Relaxed structures: P63/mmc Pt2Si3(0001) on Im-3m W(111)

4 cells of Pt2Si3(0001) on 3 of W(111), with [2-1-10] along [1-21]; the film is strained by −0.9% and −0.9% in the plane and +0.8% along its normal. The learned potential PET-MAD placed the film on the substrate, for up to three pairs of terminations. DFT then relaxed up to 6 Å on each side of the interface, with the rest of the substrate held and the rest of the film rigid, and the same atoms of each slab alone.

The interface (16 Pt, 24 Si and 39 W atoms), relaxed in r2SCAN+rVV10:
79
Lattice="0 7.7376 0 -6.7009 -3.8688 0 0 0 35.84" pbc="T T F"
W -4.463 -0.004 6.75
W -6.696 3.865 6.75
W -2.229 3.865 6.75
W -6.694 1.286 7.481
W -2.227 1.286 7.481
W -4.461 5.154 7.481
W -6.697 -1.295 8.268
W -4.463 2.573 8.268
W -2.229 6.442 8.268
W -4.463 -0.002 9.238
W -6.697 3.867 9.238
W -2.23 3.867 9.238
W -6.698 1.288 10.154
W -2.231 1.288 10.154
W -4.464 5.157 10.154
W -6.699 -1.29 11.064
W -4.465 2.579 11.064
W -2.232 6.447 11.064
W -4.467 0 11.987
W 0 0 11.987
W -2.234 3.869 11.987
W -2.238 1.282 12.91
W -4.459 5.161 12.909
W -0.006 5.166 12.909
W -2.234 -1.29 13.835
W -4.467 2.579 13.82
W -0.002 2.579 13.755
W -4.477 0.014 14.736
W -6.686 3.87 14.735
W -2.242 3.854 14.736
W -2.245 1.273 15.587
W -4.449 5.159 15.586
W -0.01 5.175 15.585
W -6.7 -1.291 16.438
W -2.236 -1.285 16.613
W -4.474 2.581 16.651
W -6.684 -3.766 17.465
W -4.567 -0.031 17.463
W -2.161 3.799 17.462
Si -2.439 1.143 18.115
Si -4.225 5.066 18.114
Si -0.04 5.405 18.113
Si -0.002 2.576 18.874
Pt -4.449 2.556 19.599
Pt -4.517 -1.235 20.028
Pt -1.032 0.632 20.019
Pt -1.143 4.43 20.031
Si -5.572 0.747 20.806
Si -2.318 2.517 20.808
Si -5.484 4.437 20.798
Si -2.237 6.436 20.842
Si -4.455 2.583 22.27
Si -4.464 -1.243 22.41
Si -1.071 0.624 22.406
Si -1.148 4.499 22.413
Pt -2.23 -1.279 23.305
Pt -5.597 0.695 23.269
Pt -2.246 2.542 23.27
Pt -5.529 4.516 23.266
Si -6.698 -1.292 24.649
Si -3.348 0.643 24.649
Si -6.698 2.577 24.649
Si -3.348 4.511 24.649
Pt -5.583 -3.22 26.014
Pt -2.233 -1.286 26.014
Pt -5.583 0.649 26.014
Pt -2.233 2.583 26.014
Si -4.467 -1.286 26.791
Si -1.116 0.648 26.791
Si -4.467 2.583 26.791
Si -1.116 4.517 26.791
Si -5.586 0.641 28.501
Si -2.236 2.575 28.501
Si -5.586 4.509 28.501
Si -2.236 6.444 28.501
Pt -4.469 -1.294 29.128
Pt -1.118 0.64 29.128
Pt -4.469 2.575 29.128
Pt -1.118 4.509 29.128

The strained slab of P63/mmc Pt2Si3(0001) alone (16 Pt and 24 Si atoms), relaxed in r2SCAN+rVV10:
40
Lattice="0 7.7376 0 -6.7009 -3.8688 0 0 0 23.04" pbc="T T F"
Si -3.362 0.639 6.553
Si -0.011 2.574 6.553
Si -3.362 4.508 6.553
Si -0.011 6.443 6.553
Pt -4.48 -1.297 7.332
Pt -1.13 0.637 7.332
Pt -4.48 2.571 7.332
Pt -1.13 4.506 7.332
Si -5.596 -3.23 8.287
Si -2.246 -1.296 8.287
Si -5.596 0.639 8.287
Si -2.246 2.573 8.287
Si -4.471 -1.284 9.833
Si -1.12 0.65 9.833
Si -4.471 2.585 9.833
Si -1.12 4.519 9.833
Pt -5.585 -3.215 10.688
Pt -2.235 -1.281 10.688
Pt -5.585 0.653 10.688
Pt -2.235 2.588 10.688
Si -3.36 0.647 12.057
Si -0.009 2.581 12.057
Si -3.36 4.516 12.057
Si -0.009 6.45 12.057
Pt -5.595 -3.216 13.422
Pt -2.244 -1.281 13.422
Pt -5.595 0.653 13.422
Pt -2.244 2.587 13.422
Si -4.479 -1.282 14.199
Si -1.128 0.652 14.199
Si -4.479 2.587 14.199
Si -1.128 4.521 14.199
Si -5.598 -3.224 15.909
Si -2.248 -1.29 15.909
Si -5.598 0.645 15.909
Si -2.248 2.579 15.909
Pt -4.481 -1.29 16.537
Pt -1.13 0.644 16.537
Pt -4.481 2.579 16.537
Pt -1.13 4.513 16.537

The interface (16 Pt, 24 Si and 39 W atoms), relaxed in r2SCAN+rVV10:
79
Lattice="0 7.7376 0 -6.7009 -3.8688 0 0 0 35.84" pbc="T T F"
W -4.463 -0.004 6.799
W -6.696 3.865 6.799
W -2.229 3.865 6.799
W -6.694 1.286 7.529
W -2.227 1.286 7.529
W -4.461 5.154 7.529
W -6.697 -1.295 8.316
W -4.463 2.573 8.316
W -2.229 6.442 8.316
W -4.463 -0.002 9.286
W -6.697 3.867 9.286
W -2.23 3.867 9.286
W -6.698 1.288 10.202
W -2.231 1.288 10.202
W -4.464 5.157 10.202
W -6.699 -1.29 11.112
W -4.465 2.579 11.112
W -2.232 6.447 11.112
W -4.467 0 12.035
W 0 0 12.035
W -2.234 3.869 12.035
W -4.466 -2.579 12.963
W -2.24 1.294 12.954
W -0.001 5.155 12.967
W -4.467 2.578 13.857
W -0.001 2.584 13.854
W -2.24 6.441 13.861
W -0.007 7.732 14.744
W -4.471 -0.008 14.791
W -2.235 3.879 14.804
W -2.246 1.298 15.6
W -4.473 5.149 15.641
W -6.698 1.288 15.657
W -6.697 -1.271 16.635
W -2.254 -1.301 16.686
W -4.436 2.551 16.66
W -0.023 0.008 17.364
W -4.449 -0.021 17.503
W -2.235 3.864 17.554
Si -2.022 1.234 18.079
Si -4.599 4.983 18.151
Si -0.073 5.361 18.204
Pt -3.658 2.158 19.427
Pt -0.073 3.327 19.361
Pt -3.006 -1.732 19.529
Pt -6.084 3.713 19.817
Si -4.576 -0.009 19.986
Si -2.117 3.765 20.404
Si -1.486 -0.198 21.124
Si -4.944 -2.328 21.173
Si -4.928 1.912 21.425
Pt -5.827 -0.243 22.135
Pt -2.618 1.738 22.248
Pt -2.623 5.45 22.205
Pt -6.052 3.646 22.496
Si -3.658 -0.252 23.199
Si -0.408 1.831 23.191
Si -3.733 3.637 23.246
Si -0.436 5.473 23.178
Si -5.999 -0.203 24.738
Si -2.649 1.731 24.738
Si -5.999 3.665 24.738
Si -2.649 5.6 24.738
Pt -3.767 -0.204 25.631
Pt -0.416 1.73 25.631
Pt -3.767 3.665 25.631
Pt -0.416 5.599 25.631
Si -4.87 -2.12 27.083
Si -1.519 -0.186 27.083
Si -4.87 1.749 27.083
Si -1.519 3.683 27.083
Pt -3.747 -0.178 28.356
Pt -0.397 1.756 28.356
Pt -3.747 3.691 28.356
Pt -0.397 5.625 28.356
Si -5.982 -0.176 29.065
Si -2.631 1.758 29.065
Si -5.982 3.693 29.065
Si -2.631 5.627 29.065

The strained slab of P63/mmc Pt2Si3(0001) alone (16 Pt and 24 Si atoms), relaxed in r2SCAN+rVV10:
40
Lattice="0 7.7376 0 -6.7009 -3.8688 0 0 0 24" pbc="T T F"
Si -3.843 -0.337 6.951
Si -0.493 1.597 6.951
Si -3.843 3.532 6.951
Si -0.493 5.466 6.951
Pt -6.078 -0.345 7.622
Pt -2.727 1.589 7.622
Pt -6.078 3.524 7.622
Pt -2.727 5.458 7.622
Si -4.926 -2.171 9.014
Si -1.576 -0.237 9.014
Si -4.926 1.698 9.014
Si -1.576 3.632 9.014
Pt -6.032 -0.136 10.343
Pt -2.682 1.798 10.343
Pt -6.032 3.733 10.343
Pt -2.682 5.667 10.343
Si -3.801 -0.154 11.238
Si -0.451 1.781 11.238
Si -3.801 3.715 11.238
Si -0.451 5.649 11.238
Si -6.049 -0.209 12.752
Si -2.699 1.726 12.752
Si -6.049 3.66 12.752
Si -2.699 5.594 12.752
Pt -3.817 -0.21 13.644
Pt -0.466 1.725 13.644
Pt -3.817 3.659 13.644
Pt -0.466 5.593 13.644
Si -4.919 -2.125 15.097
Si -1.569 -0.191 15.097
Si -4.919 1.743 15.097
Si -1.569 3.678 15.097
Pt -3.797 -0.184 16.37
Pt -0.447 1.751 16.37
Pt -3.797 3.685 16.37
Pt -0.447 5.619 16.37
Si -6.031 -0.182 17.078
Si -2.681 1.753 17.078
Si -6.031 3.687 17.078
Si -2.681 5.621 17.078

The interface (16 Pt, 24 Si and 39 W atoms), relaxed in r2SCAN+rVV10:
79
Lattice="0 7.7376 0 -6.7009 -3.8688 0 0 0 35.84" pbc="T T F"
W -4.463 -0.004 6.815
W -6.696 3.865 6.815
W -2.229 3.865 6.815
W -6.694 1.286 7.545
W -2.227 1.286 7.545
W -4.461 5.154 7.545
W -6.697 -1.295 8.332
W -4.463 2.573 8.332
W -2.229 6.442 8.332
W -4.463 -0.002 9.302
W -6.697 3.867 9.302
W -2.23 3.867 9.302
W -6.698 1.288 10.218
W -2.231 1.288 10.218
W -4.464 5.157 10.218
W -6.699 -1.29 11.128
W -4.465 2.579 11.128
W -2.232 6.447 11.128
W -4.467 0 12.051
W 0 0 12.051
W -2.234 3.869 12.051
W -6.699 1.301 12.978
W -2.243 1.283 12.977
W -4.455 5.151 12.977
W -6.7 -1.291 13.808
W -4.463 2.579 13.915
W -2.231 6.446 13.908
W -4.46 -0.003 14.79
W -6.698 3.865 14.79
W -2.228 3.869 14.795
W -6.69 1.312 15.735
W -2.253 1.28 15.734
W -4.442 5.139 15.731
W -6.695 -1.293 16.413
W -4.456 2.577 16.706
W -2.223 6.444 16.691
W -6.659 -3.731 17.377
W -4.601 -0.049 17.377
W -2.113 3.762 17.396
Pt -2.478 0.951 18.678
Pt -4.057 5.095 18.669
Pt -0.134 5.543 18.701
Pt -6.668 -1.313 19.046
Si -2.227 6.433 19.45
Si -5.179 0.397 19.791
Si -2.171 2.996 19.803
Si -5.95 4.263 19.789
Si -2.99 0.794 21.107
Si -3.614 4.708 21.089
Si -0.017 6.057 21.131
Si -6.662 -1.313 21.458
Pt -2.225 6.449 22.019
Pt -5.219 0.531 22.128
Pt -2.277 2.897 22.134
Pt -5.78 4.259 22.125
Si -4.432 -1.44 23.486
Si -1.176 0.58 23.513
Si -4.43 2.523 23.458
Si -1.047 4.529 23.52
Pt -5.575 0.553 24.808
Pt -2.224 2.487 24.808
Pt -5.575 4.421 24.808
Pt -2.224 6.356 24.808
Si -6.692 -1.381 25.694
Si -3.341 0.553 25.694
Si -6.692 2.488 25.694
Si -3.341 4.422 25.694
Si -5.58 0.56 27.217
Si -2.23 2.494 27.217
Si -5.58 4.428 27.217
Si -2.23 6.363 27.217
Pt -6.696 -1.374 28.192
Pt -3.346 0.561 28.192
Pt -6.696 2.495 28.192
Pt -3.346 4.429 28.192
Si -4.464 -1.373 29.018
Si -1.113 0.561 29.018
Si -4.464 2.496 29.018
Si -1.113 4.43 29.018

The strained slab of P63/mmc Pt2Si3(0001) alone (16 Pt and 24 Si atoms), relaxed in r2SCAN+rVV10:
40
Lattice="0 7.7376 0 -6.7009 -3.8688 0 0 0 24" pbc="T T F"
Pt -6.628 -1.361 6.957
Pt -3.278 0.574 6.957
Pt -6.629 2.508 6.957
Pt -3.278 4.442 6.957
Si -5.512 0.573 7.605
Si -2.161 2.507 7.605
Si -5.512 4.441 7.605
Si -2.162 6.377 7.605
Si -6.627 -1.359 9.299
Si -3.277 0.576 9.299
Si -6.628 2.51 9.299
Si -3.277 4.445 9.299
Pt -5.511 0.576 10.086
Pt -2.16 2.511 10.086
Pt -5.511 4.444 10.086
Pt -2.161 6.38 10.086
Si -4.396 -1.371 11.459
Si -1.045 0.564 11.459
Si -4.396 2.498 11.459
Si -1.045 4.433 11.459
Pt -5.513 0.551 12.813
Pt -2.163 2.486 12.813
Pt -5.513 4.42 12.813
Pt -2.163 6.355 12.813
Si -6.63 -1.382 13.699
Si -3.28 0.552 13.699
Si -6.63 2.487 13.699
Si -3.28 4.421 13.699
Si -5.519 0.559 15.222
Si -2.168 2.493 15.222
Si -5.519 4.427 15.222
Si -2.168 6.362 15.222
Pt -6.635 -1.375 16.197
Pt -3.284 0.559 16.197
Pt -6.635 2.494 16.197
Pt -3.284 4.428 16.197
Si -4.402 -1.374 17.023
Si -1.052 0.56 17.023
Si -4.402 2.495 17.023
Si -1.052 4.429 17.023
